Relaxed structures: P63mc GaN(11-20) on C2/c BiO2(100)

1 cell of GaN(11-20) on 1 of BiO2(100), with [0001] along [010]; the film is strained by +0.9% and −0.3% in the plane and −0.1% along its normal. The learned potential PET-MAD placed the film on the substrate, for up to three pairs of terminations. DFT then relaxed up to 6 Å on each side of the interface, with the rest of the substrate held and the rest of the film rigid, and the same atoms of each slab alone.

The strained slab of P63mc GaN(11-20) alone (24 Ga and 24 N atoms), relaxed in r2SCAN+rVV10:
48
Lattice="5.1653 0 0 0 5.5623 0 0 0 30.72" pbc="T T F"
N 0.82 2.607 6.638
N 3.403 4.468 6.639
Ga 4.176 2.798 6.851
Ga 1.594 4.277 6.851
Ga 1.472 1.665 8.172
N 3.418 1.674 8.213
N 0.835 5.401 8.213
Ga 4.054 5.41 8.173
N 0.846 2.608 9.804
Ga 4.059 2.619 9.823
Ga 1.477 4.457 9.823
N 3.429 4.467 9.804
Ga 1.473 1.682 11.386
N 3.424 1.675 11.393
N 0.841 5.4 11.392
Ga 4.056 5.393 11.387
N 0.843 2.617 12.974
Ga 4.056 2.613 12.975
Ga 1.474 4.463 12.974
N 3.426 4.459 12.975
Ga 1.474 1.682 14.562
N 3.426 1.678 14.564
N 0.843 5.398 14.562
Ga 4.056 5.394 14.564
N 0.843 2.617 16.151
Ga 4.056 2.613 16.153
Ga 1.474 4.463 16.151
N 3.426 4.459 16.153
Ga 1.474 1.682 17.74
N 3.426 1.678 17.741
N 0.843 5.398 17.74
Ga 4.056 5.394 17.741
N 0.843 2.617 19.329
Ga 4.056 2.613 19.33
Ga 1.474 4.463 19.329
N 3.426 4.459 19.33
Ga 1.479 1.675 20.892
N 3.433 1.687 20.92
N 0.85 5.388 20.92
Ga 4.062 5.4 20.892
N 0.839 2.615 22.507
Ga 4.057 2.632 22.546
Ga 1.476 4.442 22.546
N 3.424 4.459 22.507
Ga 4.18 0.024 23.859
Ga 1.597 1.486 23.857
N 3.403 1.691 24.085
N 0.822 5.381 24.084
